Relaxed surfaces of HgTeO3 (P-1)

Miller indices refer to the conventional cell with roughly a = 6.2 Å, b = 7.4 Å, c = 7.5 Å, alpha = 93.2°, beta = 113.8°, gamma = 92.4°. A slab's termination, or an adsorbate's site, needn't be the most stable one. Unless it was free, the lattice is the bulk crystal's, which may come from another functional.

A (-111) slab with H2O added as an adsorbate (2 H, 8 Hg, 25 O and 8 Te atoms), relaxed in r2SCAN with the first 11 atoms held:
43
Lattice="7.5909 0 0 -1.8571 9.2848 0 0 0 23.5649" pbc="T T F"
O 1.892 5.598 5.673
Hg 1.242 7.441 6.161
O 2.653 0.119 6.609
O 3.451 8.902 6.924
Te 2.016 4.259 7.029
O -1.075 7.238 7.403
Te 4.112 0.816 7.635
Hg -1.773 9.152 7.69
O 0.44 4.686 7.872
O 7.015 1.772 8.024
O 3.233 5.143 8.203
O 1.928 2.601 9.026
Te 6.244 6.168 8.971
Hg 2.649 7.045 8.953
O 1.943 9.045 9.205
Te 0.111 2.695 9.541
O 5.037 7.434 9.678
O 0.156 6.872 9.937
O 4.882 2.26 10.329
Hg 3.431 3.808 10.497
Hg -0.251 8.936 10.561
O 0.164 1.209 10.73
O 3.027 5.873 11.127
O 5.737 5.31 11.407
Te 4.924 0.771 11.516
O 1.243 3.706 11.855
O 3.106 0.875 12.02
Hg 0.539 5.702 12.136
Te 4.527 6.577 12.1
O -0.062 7.61 12.848
O 5.613 1.69 13.037
O 2.729 8.073 13.188
Te 0.923 2.629 13.406
Hg 4.962 3.597 13.373
O 4.243 5.504 13.667
Te 1.15 8.491 14.029
O -0.257 3.831 14.142
O 2.386 3.293 14.445
Hg 1.966 5.307 14.919
O 1.268 7.159 15.381
H 2.758 3.293 16.49
O 2.856 4.056 17.08
H 2.199 3.931 17.771

A (-111) slab with H2O added as an adsorbate (2 H, 8 Hg, 25 O and 8 Te atoms), relaxed in r2SCAN with the first 11 atoms held:
43
Lattice="7.5909 0 0 -1.8571 9.2848 0 0 0 23.5649" pbc="T T F"
O 1.892 5.598 5.673
Hg 1.242 7.441 6.161
O 2.653 0.119 6.609
O 3.451 8.902 6.924
Te 2.016 4.259 7.029
O -1.075 7.238 7.403
Te 4.112 0.816 7.635
Hg -1.773 9.152 7.69
O 0.44 4.686 7.872
O 7.015 1.772 8.024
O 3.233 5.143 8.203
O 1.929 2.595 9.028
Te 6.246 6.16 8.964
Hg 2.654 7.048 8.952
O 1.949 9.051 9.209
Te 0.111 2.688 9.547
O 5.042 7.429 9.676
O 0.161 6.869 9.919
O 4.903 2.269 10.372
Hg 3.43 3.805 10.502
Hg -0.261 8.927 10.565
O 0.153 1.202 10.734
O 3.043 5.886 11.135
O 5.748 5.317 11.387
Te 4.896 0.765 11.539
O 1.278 3.697 11.832
O 3.077 0.897 12.014
Hg 0.576 5.684 12.09
Te 4.556 6.595 12.084
O -0.035 7.572 12.804
O 5.576 1.671 13.077
O 2.716 8.141 13.28
Te 0.995 2.625 13.407
Hg 5 3.62 13.393
O 4.306 5.546 13.673
O -0.222 3.811 14.115
Te 1.078 8.484 14.053
H 6.508 0.427 14.181
O 2.439 3.366 14.423
O 5.396 9.279 14.636
Hg 1.923 5.307 14.887
H 5.017 8.456 14.96
O 1.207 7.125 15.387

A (-111) slab with NH3 added as an adsorbate (3 H, 8 Hg, 1 N, 24 O and 8 Te atoms), relaxed in r2SCAN with the first 11 atoms held:
44
Lattice="7.5909 0 0 -1.8571 9.2848 0 0 0 23.5649" pbc="T T F"
O 1.892 5.598 5.673
Hg 1.242 7.441 6.161
O 2.653 0.119 6.609
O 3.451 8.902 6.924
Te 2.016 4.259 7.029
O -1.075 7.238 7.403
Te 4.112 0.816 7.635
Hg -1.773 9.152 7.69
O 0.44 4.686 7.872
O 7.015 1.772 8.024
O 3.233 5.143 8.203
O 1.925 2.594 9.026
Te 6.246 6.165 8.969
Hg 2.641 7.043 8.956
O 1.948 9.049 9.208
Te 0.108 2.686 9.549
O 5.035 7.429 9.677
O 0.157 6.873 9.936
O 4.915 2.276 10.338
Hg 3.43 3.805 10.483
Hg -0.244 8.922 10.601
O 0.158 1.2 10.738
O 3.023 5.87 11.125
O 5.724 5.31 11.383
Te 4.89 0.774 11.51
O 1.231 3.705 11.846
O 3.077 0.949 11.983
Hg 0.54 5.691 12.146
Te 4.528 6.591 12.074
O -0.074 7.541 12.904
O 5.593 1.681 13.045
O 2.659 8.063 13.164
Hg 4.998 3.622 13.35
Te 0.971 2.595 13.387
O 4.282 5.533 13.661
Te 1.134 8.457 14.121
O -0.235 3.741 14.17
O 2.436 3.304 14.402
H 5.382 0.784 14.82
Hg 1.956 5.258 14.867
O 1.289 7.074 15.432
N 4.912 0.267 15.564
H 3.61 8.737 15.797
H 4.826 0.853 16.385

A (-111) slab with NH3 added as an adsorbate (3 H, 8 Hg, 1 N, 24 O and 8 Te atoms), relaxed in r2SCAN with the first 11 atoms held:
44
Lattice="7.5909 0 0 -1.8571 9.2848 0 0 0 23.5649" pbc="T T F"
O 1.892 5.598 5.673
Hg 1.242 7.441 6.161
O 2.653 0.119 6.609
O 3.451 8.902 6.924
Te 2.016 4.259 7.029
O -1.075 7.238 7.403
Te 4.112 0.816 7.635
Hg -1.773 9.152 7.69
O 0.44 4.686 7.872
O 7.015 1.772 8.024
O 3.233 5.143 8.203
O 1.925 2.592 9.038
Te 6.247 6.162 8.967
Hg 2.652 7.045 8.952
O 1.952 9.05 9.21
Te 0.106 2.69 9.547
O 5.045 7.431 9.681
O 0.162 6.872 9.926
O 4.885 2.27 10.379
Hg 3.392 3.796 10.52
Hg -0.25 8.937 10.551
O 0.151 1.196 10.724
O 3.043 5.894 11.123
O 5.753 5.307 11.388
Te 4.944 0.758 11.528
O 1.279 3.716 11.877
O 3.122 0.818 12.038
Hg 0.557 5.691 12.111
Te 4.553 6.584 12.078
O -0.021 7.599 12.838
O 5.587 1.671 13.076
O 2.788 8.093 13.228
Hg 4.97 3.605 13.36
Te 0.948 2.617 13.452
O 4.268 5.517 13.65
Te 1.177 8.507 14.011
O -0.268 3.832 14.117
O 2.386 3.344 14.497
Hg 1.934 5.312 14.895
H 6.576 0.956 15.02
O 1.292 7.164 15.377
N -0.173 1.173 15.548
H 0.09 0.353 16.08
H 7.191 1.915 16.198

A (-111) slab with NH3 added as an adsorbate (3 H, 8 Hg, 1 N, 24 O and 8 Te atoms), relaxed in r2SCAN with the first 11 atoms held:
44
Lattice="7.5909 0 0 -1.8571 9.2848 0 0 0 23.5649" pbc="T T F"
O 1.892 5.598 5.673
Hg 1.242 7.441 6.161
O 2.653 0.119 6.609
O 3.451 8.902 6.924
Te 2.016 4.259 7.029
O -1.075 7.238 7.403
Te 4.112 0.816 7.635
Hg -1.773 9.152 7.69
O 0.44 4.686 7.872
O 7.015 1.772 8.024
O 3.233 5.143 8.203
O 1.929 2.597 9.027
Te 6.248 6.165 8.969
Hg 2.644 7.044 8.955
O 1.946 9.049 9.208
Te 0.11 2.686 9.547
O 5.037 7.427 9.681
O 0.158 6.871 9.935
O 4.913 2.273 10.334
Hg 3.429 3.801 10.481
Hg -0.248 8.919 10.608
O 0.163 1.201 10.736
O 3.026 5.866 11.125
O 5.73 5.308 11.387
Te 4.9 0.776 11.51
O 1.236 3.705 11.862
O 3.092 0.948 12
Hg 0.554 5.695 12.14
Te 4.532 6.588 12.073
O -0.057 7.552 12.877
O 5.622 1.69 13.032
O 2.68 8.073 13.177
Hg 5.009 3.623 13.347
Te 0.978 2.6 13.406
O 4.283 5.529 13.659
Te 1.14 8.469 14.109
O -0.23 3.738 14.196
O 2.442 3.309 14.422
H 5.34 0.866 14.838
Hg 1.962 5.265 14.876
O 1.282 7.083 15.42
N 4.853 0.351 15.571
H 3.582 8.868 15.876
H 4.678 0.963 16.357

A (-111) slab (8 Hg, 24 O and 8 Te atoms), relaxed in r2SCAN with the first 11 atoms held:
40
Lattice="7.5909 0 0 -1.8571 9.2848 0 0 0 23.5649" pbc="T T F"
O 1.892 5.598 5.673
Hg 1.242 7.441 6.161
O 2.653 0.119 6.609
O 3.451 8.902 6.924
Te 2.016 4.259 7.029
O -1.075 7.238 7.403
Te 4.112 0.816 7.635
Hg -1.773 9.152 7.69
O 0.44 4.686 7.872
O 7.015 1.772 8.024
O 3.233 5.143 8.203
O 1.926 2.598 9.033
Te 6.238 6.167 8.969
Hg 2.647 7.044 8.95
O 1.941 9.044 9.204
Te 0.108 2.692 9.544
O 5.03 7.433 9.671
O 0.15 6.874 9.938
O 4.878 2.256 10.328
Hg 3.427 3.807 10.496
Hg -0.249 8.94 10.565
O 0.156 1.205 10.733
O 3.022 5.871 11.128
O 5.733 5.312 11.39
Te 4.92 0.77 11.517
O 1.231 3.699 11.852
O 3.103 0.868 12.026
Hg 0.527 5.699 12.109
Te 4.526 6.58 12.093
O -0.061 7.598 12.866
O 5.606 1.69 13.038
O 2.73 8.052 13.192
Te 0.92 2.641 13.42
Hg 4.951 3.596 13.373
O 4.254 5.511 13.661
Te 1.157 8.477 14.041
O -0.272 3.842 14.135
O 2.382 3.336 14.442
Hg 1.935 5.298 14.897
O 1.281 7.138 15.396
